Relaxed structures from a DFT study of an O vacancy in a stack of amorphous Al2O3 between Mo(110) electrodes with 6.2 more O per nm²

They can include metastable forms and reference structures, such as a clean host or a free molecule. Learned potentials proposed many of the starting structures, and made any amorphous part.

A periodic cell (Al66Mo80O112), relaxed in HSE06:
258
Lattice="10.3305 0 0 -0.961 10.8722 0 -0.2995 -0.2662 28.168" pbc="T T T"
Mo 1.59 2.448 0.046
Mo 9.381 2.938 0.026
Mo 4.035 4.548 0.022
Mo 8.807 5.899 0.028
Mo 0.791 10.577 0.045
Mo 6.893 1.145 0.133
Mo 4.225 1.687 0.139
Mo 1.123 5.336 0.065
Mo 3.435 9.93 0.107
Mo 3.572 7.232 0.201
Mo 1.008 7.841 0.211
Mo 2.95 0.739 2.224
Mo 0.301 1.403 2.246
Mo 7.942 2.039 2.207
Mo 5.328 2.759 2.241
Mo 2.676 3.442 2.186
Mo 0.016 4.114 2.202
Mo 7.702 4.829 2.169
Mo 5.074 5.448 2.243
Mo 2.442 6.13 2.247
Mo 7.464 7.539 2.185
Mo 4.836 8.174 2.219
Mo -0.451 9.619 2.158
Mo 7.264 10.189 2.157
Mo -0.215 6.891 2.284
Mo 2.163 8.898 2.297
Mo 4.618 10.833 2.258
Mo 9.403 0.394 4.412
Mo 1.487 2.426 4.436
Mo 9.171 3.128 4.446
Mo 3.898 4.449 4.433
Mo 6.293 6.493 4.417
Mo 0.998 7.87 4.421
Mo 6.81 1.069 4.458
Mo 4.144 1.722 4.458
Mo 6.543 3.75 4.451
Mo 1.243 5.164 4.459
Mo 8.923 5.818 4.456
Mo 3.649 7.183 4.455
Mo 8.664 8.565 4.454
Mo 6.05 9.227 4.454
Mo 3.435 9.891 4.469
Mo 0.748 10.569 4.46
Mo 0.286 1.424 6.648
Mo 2.693 3.41 6.638
Mo 5.071 5.434 6.62
Mo 2.428 6.127 6.643
Mo 7.481 7.56 6.6
Mo -0.457 9.579 6.604
Mo 2.965 0.684 6.698
Mo 7.984 2.038 6.688
Mo 5.379 2.696 6.676
Mo 0.023 4.11 6.692
Mo 7.704 4.81 6.673
Mo -0.243 6.858 6.712
Mo 4.863 8.14 6.69
Mo 2.203 8.834 6.717
Mo 7.231 10.25 6.711
Mo 5.613 -0.061 6.767
Mo 8.801 5.948 8.73
Mo 9.685 0.495 8.834
Mo 4.192 1.632 8.841
Mo 3.887 4.271 8.834
Mo 1.334 5.124 8.831
Mo 6.108 6.247 8.77
Mo 0.965 7.991 8.781
Mo 0.876 10.56 8.846
Mo 1.574 2.375 8.879
Mo 9.208 3.329 8.875
Mo 6.624 3.577 8.895
Mo 6.014 8.797 8.919
Mo 8.708 8.8 8.875
Mo 3.543 9.713 8.941
Mo 3.563 7.111 9.032
Mo 6.833 1.147 9.134
O 7.492 7.393 9.998
O -0.317 4.981 10.074
O 7.228 10.255 10.075
O 4.998 0.351 10.234
O 2.625 1.123 10.176
O -0.059 2.161 10.238
O 2.298 3.854 10.231
O 4.591 5.694 10.204
O 1.703 6.672 10.189
O 4.508 8.486 10.492
O 6.484 4.162 10.928
O 7.3 1.424 11.395
Al 0.224 6.517 11.356
Al 3.701 0.355 11.58
Al 8.187 -0.067 11.826
Al 2.731 3.227 11.802
Al 5.266 5.136 11.799
Al 7.589 7.225 11.774
Al -0.086 2.15 12.02
Al 7.288 3.046 12.019
O 8.911 6.172 12.107
O 0.438 8.182 12.086
O 9.886 0.422 12.213
O 3.992 2.04 12.154
O 5.907 6.775 12.253
O 8.018 8.883 12.284
O 1.295 10.442 12.345
Al 4.596 8.131 12.377
O 8.978 3.325 12.5
Al -0.396 9.769 12.458
O 3.661 4.591 12.599
O 3.685 9.893 12.603
O 0.872 5.471 12.667
O 3.057 7.29 12.706
Al 2.001 8.808 12.808
O 1.4 2.712 12.854
O 6.072 3.778 13.296
Al 9.554 4.861 13.343
Al 2.461 5.755 13.369
O 6.563 10.498 13.515
Al 4.683 2.625 13.671
Al 7.753 9.281 14.033
O 5.06 8.55 14.141
Al 4.772 10.418 14.064
O 5.615 1.321 14.291
O -0.834 9.59 14.259
O 8.15 5.336 14.395
O 1.73 8.627 14.526
Al 1.723 3.194 14.757
O 0.058 4.017 14.767
O 3.374 2.47 14.856
Al 6.775 4.294 14.912
O 2.226 5.074 15
O 7.413 7.921 15.047
O 7.995 3.031 15.437
O -0.185 6.936 15.422
Al 0.157 8.71 15.472
Al 8.406 6.56 15.592
Al 5.628 7.688 15.65
O 3.7 10.454 15.562
O 5.902 5.826 15.651
Al 2.839 8.999 15.854
Al 4.705 1.444 15.972
O 5.564 3.355 16.084
Al 0.821 5.593 16.121
O 0.985 2.321 16.247
Al 9.614 3.162 16.253
O 3.914 7.7 16.353
O 1.375 9.281 16.785
Al 7.125 2.616 16.926
O 6.362 9.112 17.018
O 9.233 9.107 16.998
O 6.19 1.102 17.08
O -0.426 4.718 17.131
Al 5.588 4.938 17.232
O 8.106 6.635 17.314
O 1.74 6.41 17.449
O 3.509 1.358 17.477
O 8.78 2.132 17.602
Al 1.775 1.714 17.692
Al 7.801 8.328 17.682
O 7.128 4.216 17.797
Al 3.593 6.695 17.793
O 3.88 4.811 17.933
Al 5.741 10.502 17.928
Al 0.23 9.573 18.017
O 5.444 6.623 18.117
Al 8.698 5.225 18.505
O 1.19 0.319 18.634
O 4.24 9.922 18.63
Al 4.212 0.504 18.87
O 1.719 2.964 18.973
Al 1.156 6.832 19.085
O 7.587 0.353 19.317
Al 8.514 1.977 19.35
Al 2.99 4.16 19.281
O 2.99 7.591 19.296
O -0.506 6.394 19.471
O 7.592 8.182 19.48
O 0.361 8.582 19.452
Al 6.298 6.827 19.631
O 9.328 3.79 19.699
O 7.479 5.613 19.904
O 2.229 10.356 19.917
O 5.16 1.39 19.983
O 2.077 5.494 20.047
Al 0.47 3.023 20.249
Al 3.442 9.109 20.177
O 7.224 2.778 20.338
O -0.341 1.411 20.351
Al 9.191 7.886 20.385
Al 0.573 10.655 20.474
O 3.833 3.522 20.691
Al 6.517 0.426 20.817
O 4.957 6.645 20.78
Al 5.515 2.839 21.047
Al 3.184 6.545 20.992
Al 7.835 4.334 21.053
O 4.782 9.678 21.211
O -0.837 9.76 21.299
O 2.623 8.079 21.723
O 1.139 3.516 21.822
Al 9.557 0.5 21.884
O 2.001 0.72 21.861
O 6.111 4.403 21.899
O 6.955 10.607 21.968
O 6.07 1.562 22.232
Al 2.906 3.783 22.235
O 9.08 7.468 22.17
O 8.991 2.178 22.491
O 3.454 5.487 22.456
Al 5.324 5.915 22.46
Al 5.892 9.249 22.528
O 6.21 7.522 22.759
Al -0.303 3.574 22.949
Al 8.821 5.903 23.053
Al -0.994 9.067 23.147
Al 7.436 1.967 23.23
Al 2.993 0.842 23.256
O 3.617 2.559 23.293
Al 2.21 8.483 23.378
O -0.096 0.036 23.5
O 2.836 10.114 23.715
O -0.072 5.157 23.809
O 0.504 8.479 23.963
O 7.087 3.32 24.317
O 5.439 9.344 24.253
O 5.161 5.856 24.362
O 7.656 6.096 24.406
O 7.957 8.938 24.365
O 0.204 2.812 24.468
O 7.459 0.904 24.629
Al 6.673 7.65 24.581
O 2.538 7.319 24.724
Al 0.51 1.113 24.793
O 2.248 1.182 24.841
O 2.551 4.312 24.961
Al 4.119 10.265 25
Al 6.486 4.802 25.087
Al 3.506 5.825 25.07
Al 3.524 2.635 25.217
O 4.87 1.136 25.304
Al 0.741 4.356 25.285
Al 7.468 10.453 25.251
Al 6.33 2.138 25.484
Al 0.833 7.554 25.507
O 5.16 3.556 25.846
O 9.897 0.29 26.032
O 0.663 5.932 26.193
O 6.577 7.742 26.474
O 4.117 9.454 26.552
O -0.162 8.465 26.745
O 7.053 5.021 26.846
O 4.056 5.904 26.789
O 0.303 3.496 26.916
O 6.718 10.43 26.938
O 7.304 2.323 26.957
O 2.948 2.636 27.007
Mo 5.861 6.382 27.984
Mo 8.324 7.962 27.995
Mo 5.664 8.942 28.004
Mo 9.327 0.299 28.07
Mo 6.162 3.536 28.134

A periodic cell (Al66Mo80O112), relaxed in HSE06:
258
Lattice="10.3305 0 0 -0.961 10.8722 0 -0.2995 -0.2662 28.168" pbc="T T T"
Mo 1.622 2.439 0.036
Mo 9.407 2.941 0.05
Mo 6.517 3.812 0.026
Mo 0.974 7.782 0.016
Mo 6.908 1.135 0.143
Mo 4.261 1.672 0.122
Mo 1.043 5.275 0.12
Mo 8.816 5.829 0.052
Mo 3.455 9.9 0.1
Mo 0.834 10.608 0.138
Mo 3.607 7.231 0.211
Mo -0.432 9.562 2.147
Mo 2.959 0.701 2.214
Mo 7.947 2.004 2.226
Mo 2.696 3.418 2.179
Mo 7.699 4.787 2.202
Mo 5.074 5.418 2.25
Mo 2.437 6.123 2.221
Mo -0.212 6.876 2.245
Mo 7.463 7.512 2.191
Mo 4.843 8.155 2.212
Mo 7.275 10.161 2.151
Mo 0.303 1.387 2.266
Mo 5.327 2.718 2.258
Mo 0.007 4.066 2.254
Mo 2.157 8.858 2.288
Mo 4.625 10.809 2.259
Mo 9.415 0.365 4.413
Mo 1.503 2.396 4.444
Mo 3.905 4.434 4.43
Mo 6.3 6.481 4.416
Mo 1.007 7.847 4.406
Mo 8.675 8.54 4.443
Mo 6.821 1.041 4.467
Mo 4.154 1.704 4.466
Mo 9.181 3.11 4.456
Mo 6.552 3.73 4.458
Mo 1.246 5.147 4.456
Mo 8.927 5.8 4.469
Mo 3.651 7.16 4.453
Mo 6.055 9.206 4.46
Mo 3.437 9.866 4.458
Mo 0.759 10.547 4.458
Mo 2.697 3.399 6.642
Mo 5.075 5.417 6.621
Mo 2.433 6.108 6.641
Mo 7.49 7.545 6.602
Mo -0.447 9.556 6.601
Mo 2.976 0.663 6.7
Mo 0.294 1.405 6.652
Mo 7.987 2.014 6.695
Mo 5.382 2.678 6.677
Mo 0.028 4.09 6.696
Mo 7.71 4.792 6.671
Mo -0.238 6.841 6.709
Mo 4.867 8.124 6.689
Mo 2.209 8.819 6.71
Mo 7.241 10.228 6.717
Mo 4.662 10.792 6.774
Mo 8.812 5.935 8.732
Mo 9.688 0.476 8.838
Mo 4.2 1.619 8.839
Mo 3.899 4.256 8.831
Mo 1.337 5.114 8.834
Mo 6.119 6.232 8.769
Mo 0.976 7.975 8.78
Mo 0.882 10.548 8.844
Mo 1.584 2.361 8.878
Mo 9.218 3.321 8.878
Mo 6.632 3.57 8.9
Mo 6.026 8.786 8.916
Mo 8.722 8.78 8.876
Mo 3.548 9.701 8.942
Mo 3.566 7.103 9.032
Mo 6.843 1.135 9.131
O 7.493 7.387 10
O -0.311 4.97 10.084
O 7.211 10.261 10.084
O 5.007 0.342 10.234
O 2.63 1.111 10.176
O -0.051 2.154 10.243
O 2.303 3.844 10.231
O 4.591 5.691 10.203
O 1.715 6.661 10.194
O 4.513 8.48 10.494
O 6.491 4.169 10.935
Al 0.225 6.519 11.349
O 7.302 1.434 11.41
Al 3.701 0.35 11.572
Al 8.184 -0.058 11.828
Al 2.73 3.226 11.803
Al 5.266 5.143 11.792
Al 7.59 7.226 11.773
Al -0.085 2.152 12.023
Al 7.297 3.056 12.023
O 8.913 6.176 12.111
O 0.44 8.179 12.097
O 9.885 0.424 12.221
O 3.987 2.036 12.156
O 5.908 6.777 12.258
O 8.019 8.884 12.286
O 1.295 10.443 12.347
Al 4.597 8.136 12.371
O 8.986 3.33 12.518
Al -0.395 9.769 12.452
O 3.664 4.589 12.6
O 3.686 9.899 12.606
O 0.875 5.476 12.67
O 3.06 7.296 12.711
Al 2.002 8.811 12.81
O 1.399 2.721 12.868
O 6.076 3.78 13.305
Al 9.557 4.875 13.343
Al 2.466 5.758 13.365
O 6.563 10.506 13.521
Al 4.684 2.629 13.663
Al 7.756 9.291 14.03
O 5.058 8.559 14.139
Al 4.772 10.425 14.063
O 5.614 1.331 14.3
O -0.832 9.596 14.26
O 8.149 5.346 14.399
O 1.732 8.637 14.533
Al 1.728 3.208 14.756
O 0.063 4.056 14.792
O 3.382 2.483 14.863
Al 6.774 4.306 14.912
O 2.237 5.083 15
O 7.412 7.937 15.05
O -0.189 6.944 15.429
O 7.997 3.05 15.457
Al 0.159 8.716 15.469
Al 8.4 6.576 15.589
Al 5.625 7.701 15.64
O 3.704 10.463 15.572
O 5.908 5.843 15.655
Al 2.838 9.009 15.86
Al 4.701 1.455 15.97
O 5.572 3.38 16.103
Al 0.817 5.594 16.112
O 0.977 2.333 16.246
Al 9.615 3.181 16.263
O 3.914 7.708 16.352
O 1.371 9.284 16.796
Al 7.119 2.645 16.942
O 6.352 9.122 17.013
O 9.225 9.121 16.999
O 6.188 1.124 17.087
O -0.421 4.726 17.16
Al 5.591 4.958 17.235
O 8.105 6.652 17.316
O 1.737 6.416 17.444
O 3.495 1.369 17.473
O 8.779 2.162 17.624
Al 1.764 1.726 17.692
Al 7.792 8.346 17.678
O 7.132 4.248 17.823
Al 3.59 6.702 17.785
O 3.878 4.825 17.934
Al 5.718 10.506 17.915
Al 0.216 9.592 18.015
O 5.445 6.634 18.125
Al 8.701 5.266 18.501
O 1.171 0.337 18.636
O 4.219 9.925 18.613
Al 4.191 0.503 18.859
O 1.701 2.985 18.971
Al 1.166 6.851 19.081
O 7.567 0.341 19.314
Al 8.483 1.947 19.346
Al 2.981 4.179 19.277
O 2.978 7.598 19.283
O -0.5 6.433 19.458
O 7.582 8.203 19.477
O 0.338 8.636 19.482
Al 6.295 6.851 19.639
O 9.305 3.84 19.785
O 7.509 5.665 19.945
O 2.216 10.36 19.911
O 5.133 1.384 19.976
O 2.067 5.508 20.049
Al 0.462 3.032 20.245
Al 3.42 9.11 20.173
O 9.952 1.437 20.347
O 7.178 2.779 20.279
Al 9.17 7.895 20.396
Al 0.557 10.617 20.469
O 3.824 3.537 20.687
Al 6.485 0.413 20.81
O 4.954 6.639 20.773
Al 5.487 2.832 21.035
Al 7.809 4.302 20.982
Al 3.183 6.556 20.995
O 4.769 9.668 21.192
O -0.887 9.78 21.314
O 2.622 8.102 21.701
O 1.962 0.732 21.832
O 1.099 3.559 21.836
Al 9.505 0.514 21.865
O 6.171 4.409 21.896
O 6.916 10.609 21.96
O 6.043 1.565 22.21
Al 2.892 3.8 22.243
O 9.056 7.468 22.177
O 3.465 5.486 22.434
O 8.896 2.192 22.459
Al 5.334 5.92 22.461
Al 5.871 9.236 22.515
O 6.223 7.519 22.733
Al -0.425 3.598 22.85
Al -1.017 9.128 23.138
Al 2.946 0.867 23.234
Al 8.906 6.005 23.221
Al 7.364 1.961 23.253
O 3.629 2.557 23.251
Al 2.193 8.528 23.362
O -0.152 0.132 23.494
O 2.808 10.166 23.703
O 0.489 8.546 23.873
O 5.359 9.284 24.219
O 7.041 3.315 24.337
O 0.015 5.761 24.295
O 7.914 8.992 24.336
O 0.116 3.036 24.414
O 5.135 5.87 24.354
O 7.601 6.106 24.412
O 7.378 0.878 24.636
O 2.49 7.287 24.616
Al 6.63 7.682 24.577
Al 0.434 1.275 24.754
O 2.167 1.303 24.784
O 2.559 4.313 24.895
Al 4.103 10.283 24.985
Al 6.441 4.809 25.103
Al 3.477 5.857 25.072
Al 3.509 2.651 25.195
Al 0.659 7.248 25.22
O 4.822 1.152 25.316
Al 7.491 10.503 25.263
Al 0.811 4.437 25.378
Al 6.286 2.148 25.528
O 5.109 3.572 25.838
O 9.873 0.426 26.007
O 1.172 5.964 26.474
O 6.594 7.739 26.471
O -0.382 8.069 26.489
O 4.128 9.487 26.541
O 7.038 5.004 26.85
O 4.059 5.9 26.783
O 0.337 3.471 26.886
O 6.756 10.418 26.945
O 7.308 2.319 26.971
O 2.947 2.634 26.993
Mo 8.388 7.91 27.908
Mo 5.876 6.388 27.989
Mo 5.677 8.935 27.998
Mo 9.368 0.283 28.08
Mo 3.846 4.244 28.135
